Relaxed surfaces of MgV2O6 (Pbcn)

Miller indices refer to the conventional cell with roughly a = 9.5 Å, b = 8.9 Å, c = 5.8 Å. A slab's termination, or an adsorbate's site, needn't be the most stable one. Unless it was free, the lattice is the bulk crystal's, which may come from another functional.

A (110) slab (8 Mg, 48 O and 16 V atoms), relaxed in r2SCAN+U:
72
Lattice="5.7133 0 0 0 12.9601 0 0 0 29.0168" pbc="T T F"
O 5.096 0.638 7.379
O 3.473 7.119 7.379
O 1.193 2.296 8.632
O 1.663 8.776 8.632
V 5.321 1.444 8.715
V 3.248 7.924 8.715
O 3.986 2.629 8.976
O 4.584 9.109 8.976
V 2.446 2.596 9.803
V 0.411 9.076 9.803
O 5.452 0.346 10.034
O 3.118 6.826 10.034
O 2.127 4.024 10.59
O 0.73 10.505 10.59
O 2.511 1.226 10.823
O 0.345 7.706 10.823
Mg 1.48 5.954 10.87
Mg 1.377 12.434 10.87
O 5.297 5.202 11.471
O 3.273 11.682 11.471
Mg 4.299 0.572 11.755
Mg 4.271 7.052 11.755
O 5.044 2.483 11.86
O 3.526 8.963 11.86
V 5.194 3.939 12.585
O 2.448 6.231 12.639
V 3.376 10.419 12.585
O 0.409 12.711 12.639
O 0.958 4.019 13.555
O 1.898 10.499 13.555
O 3.488 0.501 13.669
O 3.821 4.112 13.678
O 5.082 6.981 13.669
O 4.749 10.592 13.678
V 2.346 5.061 13.845
V 0.511 11.541 13.845
V 3.368 1.15 15.171
V 5.202 7.63 15.171
O 1.893 2.099 15.339
O 2.225 5.71 15.348
O 0.964 8.579 15.339
O 0.632 12.19 15.348
O 4.755 2.191 15.462
O 3.815 8.671 15.462
V 0.519 2.272 16.432
O 5.304 6.46 16.377
V 2.337 8.752 16.432
O 3.266 12.94 16.377
O 0.669 3.727 17.157
O 2.187 10.208 17.157
Mg 1.415 5.638 17.262
Mg 1.442 12.118 17.262
O 0.416 1.009 17.546
O 2.44 7.489 17.546
Mg 4.233 0.257 18.147
Mg 4.336 6.737 18.147
O 3.202 4.985 18.194
O 5.368 11.465 18.194
O 3.586 2.186 18.427
O 4.984 8.666 18.427
O 0.262 5.864 18.982
O 2.595 12.345 18.982
V 3.267 3.615 19.214
V 5.303 10.095 19.214
O 1.727 3.581 20.041
O 1.129 10.061 20.041
V 0.392 4.766 20.302
V 2.465 11.246 20.302
O 4.52 3.914 20.385
O 4.05 10.394 20.385
O 0.617 5.572 21.637
O 2.24 12.052 21.637

A (011) slab (12 Mg, 72 O and 24 V atoms), relaxed in r2SCAN+U with the first 58 atoms held:
108
Lattice="9.3527 0 0 0 10.6364 0 0 0 30.3044" pbc="T T F"
V 6.597 0.538 11.516
O 1.082 2.384 11.513
O 8.27 0.685 11.562
V 2.756 2.531 11.559
O 6.069 4.714 12.099
O 6.069 9.8 12.247
O 5.982 1.971 12.347
O 3.594 6.471 12.297
O 8.047 7.401 12.276
Mg 4.676 8.291 12.315
V 1.921 6.451 12.45
V 6.597 3.471 13.036
O 1.305 7.95 13.139
O 1.392 0.121 13.238
Mg 0 1.63 13.17
O 3.371 2.521 13.209
O 8.27 3.45 13.188
O 1.392 5.208 13.386
V 7.432 7.391 13.926
O 3.594 9.237 13.923
O 5.759 7.537 13.972
V 1.921 9.383 13.969
O 7.96 0.93 14.509
O 1.082 2.687 14.707
O 5.982 3.617 14.685
Mg 0 4.508 14.725
O 7.96 6.016 14.656
O 8.047 8.824 14.756
V 2.756 2.667 14.859
V 7.432 10.323 15.445
O 3.371 4.166 15.548
O 3.284 6.974 15.648
Mg 4.676 8.483 15.58
O 1.305 9.373 15.619
O 5.759 10.303 15.597
O 3.284 1.424 15.796
V 6.597 3.607 16.335
O 1.082 5.453 16.333
O 8.27 3.754 16.381
V 2.756 5.599 16.378
O 6.069 7.783 16.918
Mg 4.676 0.724 17.134
O 6.069 2.233 17.066
O 3.594 9.54 17.116
O 8.047 10.469 17.095
O 5.982 5.04 17.166
V 1.921 9.52 17.269
V 6.597 6.54 17.855
O 1.305 0.383 17.958
Mg 0 4.699 17.989
O 3.371 5.59 18.029
O 8.27 6.519 18.007
O 1.392 3.19 18.058
O 1.392 8.276 18.205
O 3.594 1.669 18.742
V 7.432 10.46 18.745
V 1.921 1.816 18.788
O 5.759 10.606 18.791
O 6.255 0.461 7.027
O 7.119 2.993 7.767
V 6.93 1.231 8.218
O 8.529 0.613 8.433
O 3.499 10.414 8.359
O 1.486 8.115 8.515
Mg 0.029 9.473 8.78
V 7.164 4.065 9.2
O 3.544 6.372 9.226
O 5.589 4.143 9.59
O 7.797 5.759 9.567
V 2.413 7.43 9.716
O 7.975 8.489 9.725
O 1.25 0.012 9.81
O 6.168 0.676 9.812
V 2.944 10.414 9.836
Mg 9.307 1.53 10.108
O 7.981 3.045 10.216
V 7.443 7.171 10.573
O 3.546 1.199 10.711
O 3.255 8.784 10.65
Mg 4.62 5.401 10.791
O 1.292 6.534 10.798
O 5.782 7.223 10.796
O 3.163 3.97 10.908
O 7.84 9.02 19.396
O 1.106 5.767 19.509
O 5.969 6.457 19.506
Mg 9.296 7.59 19.514
O 8.222 1.155 19.594
O 7.932 4.206 19.654
V 2.767 5.819 19.731
O 3.305 9.946 20.088
Mg 4.63 0.824 20.197
O 1.492 1.678 20.493
O 5.926 2.342 20.494
V 7.62 2.576 20.468
O 3.298 4.501 20.579
V 7.089 5.561 20.588
O 3.121 7.231 20.737
O 0.913 8.847 20.714
O 8.22 6.619 21.078
V 2.487 8.925 21.105
Mg 4.706 3.518 21.524
O 6.162 4.875 21.79
O 3.852 1.741 21.871
O 8.175 2.577 21.946
V 2.253 1.123 22.086
O 2.442 9.998 22.537
O 1.579 1.893 23.277

A (110) slab (8 Mg, 48 O and 16 V atoms), relaxed in r2SCAN+U:
72
Lattice="5.7133 0 0 0 12.9601 0 0 0 27.0637" pbc="T T F"
O 3.965 5.473 7.106
O 4.605 11.953 7.106
O 3.857 2.667 7.333
O 4.713 9.147 7.333
Mg 3.995 0.769 7.852
Mg 4.575 7.249 7.852
V 3.786 4.154 8.098
V 4.784 10.634 8.098
O 2.25 0.095 8.473
O 0.607 6.576 8.473
O 2.277 4.322 9.001
O 0.579 10.802 9.001
O 5.131 4.234 9.239
O 3.439 10.714 9.239
O 5.051 0.748 9.54
V 0.847 5.273 9.463
O 3.519 7.228 9.54
V 2.009 11.753 9.463
V 5.227 1.463 11.016
O 0.916 5.77 11.032
V 3.343 7.943 11.016
O 1.941 12.25 11.032
O 1.02 2.394 11.088
O 1.837 8.874 11.088
O 3.864 2.545 11.253
O 4.706 9.026 11.253
V 2.371 2.569 12.205
V 0.486 9.049 12.205
O 5.291 0.334 12.257
O 3.279 6.815 12.257
O 2.217 3.982 13.025
Mg 1.446 5.898 12.962
O 0.64 10.462 13.025
Mg 1.411 12.378 12.962
O 2.455 1.249 13.24
O 0.401 7.729 13.24
O 5.312 5.231 13.824
O 3.258 11.711 13.824
O 5.073 2.498 14.038
O 3.497 8.978 14.038
Mg 4.303 0.582 14.102
Mg 4.267 7.062 14.102
O 2.434 6.146 14.807
O 0.423 12.626 14.807
V 5.227 3.911 14.858
V 3.343 10.391 14.858
O 1.007 3.935 15.811
O 1.849 10.415 15.811
O 3.772 0.71 16.032
O 3.876 4.086 15.975
V 2.371 5.018 16.048
O 4.797 7.19 16.032
O 4.694 10.566 15.975
V 0.486 11.498 16.048
O 2.195 5.732 17.524
O 0.662 12.212 17.524
V 3.704 1.207 17.6
V 4.866 7.687 17.6
O 2.274 2.246 17.825
O 0.583 8.726 17.825
O 5.134 2.158 18.062
O 3.436 8.639 18.062
O 5.106 6.385 18.59
O 3.463 12.865 18.59
V 0.929 2.326 18.966
V 1.927 8.806 18.966
Mg 1.139 5.711 19.212
Mg 1.718 12.191 19.212
O 1.001 3.813 19.731
O 1.856 10.293 19.731
O 1.108 1.007 19.958
O 1.748 7.488 19.958

A (111) slab (12 Mg, 72 O and 24 V atoms), relaxed in r2SCAN+U with the first 52 atoms held:
108
Lattice="10.6364 0 0 3.0688 10.5213 0 0 0 29.4221" pbc="T T F"
O 0.381 0.614 11.598
O 8.991 6.241 11.564
O 11.734 6.051 11.744
O 3.905 6.174 11.695
O 4.469 3.206 12.052
O 13.02 8.444 12.095
O 4.332 0.395 12.511
V 11.038 2.032 12.5
V 10.235 6.282 12.638
O 6.305 7.919 12.627
O 11.321 10.391 13.043
O 6.168 5.108 13.087
O 6.731 2.14 13.443
O 9.539 2.263 13.394
O 10.255 7.7 13.54
O 1.645 2.073 13.574
O 10.088 4.979 13.823
V 6.314 6.617 13.812
V 8.106 1.336 13.85
Mg 5.223 3.409 14.02
Mg 12.075 8.67 14.02
V 4.186 0.186 14.259
O 3.402 4.363 14.532
O 2.139 6.819 14.572
O 5.755 9.845 14.59
O 7.689 6.751 14.703
O 2.948 9.876 14.719
O 4.881 6.783 14.832
O 8.498 9.809 14.85
O 4.165 1.743 14.89
V 3.382 5.921 15.163
Mg 2.345 2.697 15.402
Mg 9.198 7.958 15.402
O 8.116 1.127 15.599
V 10.098 4.77 15.572
V 4.322 10.011 15.61
O 5.922 4.034 15.848
O 11.018 8.928 15.882
O 8.665 3.843 16.028
O 11.473 3.966 15.979
O 1.4 0.999 16.336
O 9.952 6.237 16.379
O 4.332 8.709 16.795
V 11.038 10.346 16.784
V 7.166 4.075 16.922
O 3.236 5.712 16.911
O 8.252 8.184 17.327
O 3.099 2.901 17.37
O 6.47 0.056 17.678
O 6.731 10.454 17.727
O 7.186 5.492 17.824
O 12.281 10.387 17.858
O 12.222 8.574 7.236
O 8.852 9.583 7.945
O 7.148 2.365 8.109
O 9.058 7.072 8.757
V 12.416 8.653 8.799
O 11.211 1.984 8.889
O 9.476 4.12 9.11
V 9.227 8.671 9.18
O 13.416 9.908 9.333
O 2.47 7.139 9.545
V 7.134 2.405 9.681
Mg 1.415 0.339 9.816
V 10.14 2.795 9.817
Mg 8.218 5.591 9.764
O 10.952 9.075 9.796
O 6.88 4.024 10.214
O 6.423 6.577 10.227
O 5.292 9.094 10.249
O 5.757 1.44 10.281
O 8.732 1.707 10.322
O 2.977 1.519 10.416
O 7.995 8.904 10.508
V 6.486 8.146 10.863
Mg 12.276 10.216 11.13
Mg 5.429 4.961 11.229
V 4.347 1.677 11.309
O 11.011 3.319 11.31
V 2.529 6.972 11.275
O 7.193 2.788 18.112
V 3.221 4.43 18.113
V 8.108 9.656 18.147
Mg 2.138 1.146 18.193
Mg 8.997 6.412 18.293
V 4.151 8.482 18.559
O 2.642 7.724 18.914
O 4.591 4.588 19.006
O 9.472 4.399 19.101
O 1.81 4.667 19.141
O 0.687 2.083 19.208
O 5.345 7.534 19.173
O 4.213 10.051 19.195
V 8.064 3.311 19.605
Mg 6.152 5.767 19.606
O 10.321 7.553 19.626
Mg 9.986 0.516 19.658
V 11.07 3.702 19.741
O 8.167 9.489 19.877
O 7.857 6.72 20.089
V 12.046 7.957 20.242
O 8.728 1.986 20.312
O 6.993 4.123 20.533
V 8.857 7.975 20.623
O 12.215 9.556 20.665
O 11.056 3.741 21.313
O 12.421 7.045 21.477
O 9.051 8.054 22.186

A (100) slab (8 Mg, 48 O and 16 V atoms), relaxed in r2SCAN+U:
72
Lattice="5.7133 0 0 0 8.9717 0 0 0 35.331" pbc="T T F"
O 1.007 0.438 7.217
O 3.864 8.533 7.217
O 3.142 2.186 7.606
O 0.286 6.786 7.606
V 2.646 0.705 7.849
V 5.502 8.267 7.849
O 2.612 0.419 9.577
O 5.468 8.553 9.577
Mg 4.221 0.611 10.734
Mg 1.364 8.361 10.734
O 0.356 0.803 11.841
O 3.213 8.169 11.841
O 1.703 4.286 11.874
O 4.56 4.686 11.874
O 3.508 2.127 11.954
O 0.651 6.845 11.954
V 3.251 3.666 12.478
V 0.394 5.305 12.478
V 0.437 0.846 13.515
V 3.294 8.125 13.515
O 0.526 2.39 14.046
O 3.383 6.582 14.046
O 4.698 0.033 14.101
O 1.841 8.939 14.101
O 3.155 3.768 14.158
O 0.299 5.204 14.158
Mg 1.337 3.728 15.316
Mg 4.193 5.243 15.316
O 5.171 3.753 16.401
O 2.315 5.219 16.401
O 3.647 0.04 16.649
O 0.791 8.932 16.649
O 2.096 2.388 16.717
O 4.953 6.584 16.717
V 2.192 0.837 17.254
V 5.049 8.134 17.254
V 5.049 3.648 18.077
V 2.192 5.323 18.077
O 4.953 2.098 18.614
O 2.096 6.874 18.614
O 0.791 4.446 18.682
O 3.647 4.526 18.682
O 2.315 0.733 18.93
O 5.171 8.239 18.93
Mg 4.193 0.758 20.015
Mg 1.337 8.214 20.015
O 0.299 0.718 21.173
O 1.841 4.453 21.23
O 4.698 4.519 21.23
O 3.155 8.253 21.173
O 3.383 2.096 21.285
O 0.526 6.875 21.285
V 3.294 3.639 21.816
V 0.437 5.332 21.816
V 0.394 0.819 22.853
V 3.251 8.152 22.853
O 0.651 2.359 23.377
O 3.508 6.613 23.377
O 4.56 0.2 23.457
O 3.213 3.683 23.49
O 0.356 5.288 23.49
O 1.703 8.772 23.457
Mg 1.364 3.875 24.597
Mg 4.221 5.097 24.597
O 5.468 4.067 25.754
O 2.612 4.905 25.754
V 5.502 3.781 27.482
V 2.646 5.19 27.482
O 0.286 2.3 27.725
O 3.142 6.672 27.725
O 3.864 4.048 28.114
O 1.007 4.924 28.114

A (201) slab (12 Mg, 72 O and 24 V atoms), relaxed in r2SCAN+U with the first 46 atoms held:
108
Lattice="8.9717 0 0 0 14.7662 0 0 0 27.7355" pbc="T T F"
O 5.216 6.36 11.497
O 4.42 13.23 11.629
O 2.105 2.57 11.754
O 0.066 9.711 11.84
V 5.315 11.767 12.031
V 3.657 2.999 12.086
O 8.906 5.055 12.277
O 6.866 12.196 12.362
O 4.552 1.536 12.488
O 3.756 8.406 12.62
V 8.143 3.528 12.732
O 6.591 8.788 12.708
O 0.73 12.207 12.754
Mg 3.69 6.278 12.963
Mg 8.176 13.661 12.963
O 0.73 0.348 13.172
O 6.591 3.768 13.218
V 8.143 9.028 13.194
O 3.756 4.15 13.306
O 4.552 11.019 13.438
O 6.866 0.359 13.564
O 8.906 7.5 13.649
V 3.657 9.557 13.841
V 5.315 0.788 13.895
O 0.066 2.845 14.086
O 2.105 9.986 14.172
O 4.42 14.092 14.297
O 5.216 6.195 14.429
V 0.829 1.317 14.541
O 2.38 6.577 14.517
O 8.242 9.997 14.564
Mg 5.282 4.067 14.772
Mg 0.796 11.45 14.772
O 2.38 1.557 15.027
V 0.829 6.817 15.003
O 8.242 12.904 14.981
O 5.216 1.939 15.116
O 4.42 8.809 15.248
O 2.105 12.915 15.373
O 0.066 5.29 15.459
V 5.315 7.346 15.65
V 3.657 13.344 15.704
O 8.906 0.634 15.896
O 6.866 7.775 15.981
O 4.552 11.881 16.107
O 3.756 3.985 16.239
O 2.118 0.757 7.218
O 8.924 14.024 8.174
O 1.995 7.339 8.421
V 1.236 0.467 8.494
O 4.357 5.92 8.934
O 3.672 12.437 9.023
O 0.445 1.843 9.147
O 4.811 0.079 9.354
O 6.719 12.77 9.375
V 3.113 7.122 9.507
Mg 8.328 3.396 9.567
O 0.55 4.904 9.594
V 8.21 13.262 9.614
O 6.739 4.628 9.74
O 3.977 8.602 9.714
Mg 3.758 10.602 9.654
O 0.275 11.822 9.982
V 3.794 13.811 9.983
O 2.144 14.682 9.989
V 5.266 5.183 10.23
O 8.53 7.19 10.563
O 4.336 3.763 10.654
V 0.563 5.981 10.853
O 5.336 10.537 10.852
O 8.354 14.3 10.975
O 2.35 6.515 11.051
Mg 0.741 1.073 11.203
O 2.52 10.802 11.164
Mg 5.281 8.495 11.292
O 8.191 2.519 11.388
V 0.935 11.185 11.441
O 0.781 7.826 16.348
V 8.036 13.927 16.294
Mg 3.691 1.851 16.443
Mg 8.23 9.272 16.533
O 6.451 14.31 16.571
O 6.622 3.83 16.685
O 0.618 10.811 16.76
V 8.409 4.364 16.882
O 3.635 14.575 16.883
O 4.636 6.583 17.081
O 0.442 3.155 17.173
V 3.706 5.162 17.506
O 6.827 10.43 17.746
V 5.178 11.3 17.752
O 8.697 13.289 17.753
O 4.995 1.743 18.021
O 2.233 5.717 17.996
O 8.421 5.441 18.141
V 0.762 11.85 18.121
Mg 5.213 14.509 18.081
V 5.858 3.223 18.229
Mg 0.644 6.949 18.168
O 4.161 10.266 18.381
O 2.253 12.341 18.361
O 8.526 8.502 18.588
O 5.3 12.674 18.712
O 4.615 4.425 18.802
V 7.736 9.878 19.242
O 6.976 3.006 19.314
O 0.048 11.087 19.561
O 6.853 9.588 20.518

A (201) slab (20 Mg, 120 O and 40 V atoms), relaxed in r2SCAN+U with the first 46 atoms held:
180
Lattice="8.9717 0 0 0 14.7662 0 0 0 34.9729" pbc="T T F"
O 5.216 1.939 15.116
O 4.42 8.809 15.248
O 2.105 12.915 15.373
O 0.066 5.29 15.459
V 5.315 7.346 15.65
V 3.657 13.344 15.704
O 8.906 0.634 15.896
O 6.866 7.775 15.981
O 4.552 11.881 16.107
O 3.756 3.985 16.239
O 6.591 4.367 16.327
O 0.73 7.786 16.373
V 8.143 13.873 16.351
Mg 3.69 1.857 16.582
Mg 8.176 9.24 16.582
V 8.143 4.607 16.813
O 0.73 10.693 16.791
O 6.591 14.113 16.837
O 3.756 14.495 16.925
O 4.552 6.598 17.057
O 6.866 10.704 17.182
O 8.906 3.079 17.268
V 3.657 5.136 17.459
V 5.315 11.133 17.514
O 0.066 13.19 17.705
O 2.105 5.565 17.79
O 4.42 9.671 17.916
O 5.216 1.774 18.048
O 2.38 2.156 18.136
O 8.242 5.576 18.182
V 0.829 11.662 18.16
Mg 0.796 7.029 18.391
Mg 5.282 14.412 18.391
V 0.829 2.396 18.622
O 8.242 8.483 18.6
O 2.38 11.902 18.646
O 5.216 12.284 18.734
O 4.42 4.388 18.866
O 2.105 8.494 18.992
O 0.066 0.869 19.077
V 5.315 2.925 19.269
V 3.657 8.923 19.323
O 8.906 10.979 19.514
O 6.866 3.354 19.6
O 4.552 7.46 19.725
O 3.756 14.33 19.857
O 1.86 0.804 7.146
O 8.751 14.014 8.197
V 1.08 0.459 8.472
O 1.92 7.456 8.476
O 4.166 5.831 8.802
O 3.549 12.245 8.872
O 4.714 14.658 9.014
O 0.33 1.81 9.238
O 6.591 4.516 9.544
V 3.075 7.119 9.492
O 6.669 12.672 9.503
Mg 8.238 3.393 9.63
O 0.461 4.904 9.687
O 4.036 8.536 9.72
Mg 3.758 10.504 9.697
V 8.152 13.223 9.665
V 3.708 13.677 9.737
O 2.09 14.586 9.837
O 0.271 11.822 10.026
V 5.122 5.07 10.053
O 4.193 3.669 10.56
O 8.425 7.168 10.676
V 0.53 6.008 10.919
O 5.362 10.478 10.915
O 2.311 6.551 11.047
O 8.31 14.273 11.018
Mg 0.62 1.091 11.236
O 2.449 10.657 11.173
O 5.135 6.274 11.274
Mg 5.323 8.415 11.322
O 4.374 13.121 11.367
O 8.166 2.623 11.504
V 0.89 11.119 11.47
O 2.052 2.44 11.806
O 8.874 9.7 11.844
V 5.297 11.789 12.007
V 3.597 2.943 12.05
O 4.606 1.56 12.444
O 0.058 5.082 12.4
O 6.79 12.238 12.503
O 3.777 8.36 12.663
O 0.735 12.146 12.798
V 8.188 3.626 12.867
Mg 3.678 6.284 12.919
O 6.541 8.647 12.866
Mg 8.179 13.626 12.986
O 0.727 0.329 13.19
O 3.72 4.179 13.197
V 8.108 8.985 13.237
O 6.642 3.918 13.331
O 4.461 11.058 13.411
O 6.868 0.359 13.593
O 8.969 7.503 13.655
V 3.647 9.566 13.845
V 5.315 0.792 13.887
O 0.094 2.847 14.177
O 2.088 9.929 14.21
O 4.409 14.096 14.28
O 5.191 6.207 14.414
O 2.397 6.537 14.503
V 0.847 1.303 14.558
O 8.239 9.974 14.587
Mg 5.252 4.09 14.776
Mg 0.798 11.431 14.791
O 2.404 1.53 15.032
V 0.853 6.806 15.012
O 8.247 12.89 14.996
O 6.567 14.739 19.941
O 0.725 3.379 19.977
V 8.118 9.463 19.961
Mg 8.174 4.838 20.182
Mg 3.72 12.179 20.197
V 8.125 0.199 20.415
O 0.733 6.295 20.386
O 6.575 9.732 20.47
O 3.78 10.062 20.558
O 4.563 2.173 20.692
O 6.884 6.34 20.763
O 8.877 13.422 20.796
V 3.657 0.711 21.086
V 5.325 6.703 21.128
O 0.003 8.766 21.318
O 2.104 1.144 21.38
O 4.51 5.211 21.562
O 2.33 12.351 21.642
V 0.863 7.284 21.736
O 8.244 1.174 21.783
O 5.251 12.09 21.776
Mg 0.793 2.643 21.987
O 2.431 7.622 22.107
Mg 5.294 9.985 22.054
V 0.783 12.643 22.106
O 8.237 4.123 22.175
O 5.194 7.909 22.31
O 2.182 4.031 22.47
O 4.366 14.709 22.529
O 8.914 11.187 22.573
V 5.375 13.326 22.923
V 3.675 4.48 22.966
O 0.097 6.569 23.128
O 6.919 13.829 23.167
V 8.082 5.15 23.503
O 0.805 13.646 23.468
O 4.598 3.148 23.606
Mg 8.351 0.412 23.737
Mg 3.648 7.854 23.65
O 3.836 9.995 23.699
O 6.523 5.612 23.799
O 6.661 9.718 23.926
O 0.661 1.996 23.955
O 3.609 5.791 24.058
V 8.441 10.261 24.054
O 0.547 9.101 24.297
O 4.779 12.6 24.413
O 8.701 4.447 24.947
V 3.849 11.199 24.92
O 6.882 1.683 25.136
V 5.264 2.592 25.236
V 0.82 3.046 25.308
Mg 5.214 5.765 25.276
O 4.936 7.733 25.252
O 8.51 11.365 25.286
Mg 0.734 12.876 25.343
O 2.381 11.753 25.429
O 2.303 3.597 25.47
V 5.897 9.15 25.481
O 8.642 14.459 25.735
O 4.258 1.611 25.959
O 5.422 4.024 26.101
O 4.806 10.438 26.171
V 7.892 1.043 26.501
O 7.052 8.813 26.497
O 0.221 2.255 26.776
O 7.111 0.699 27.827
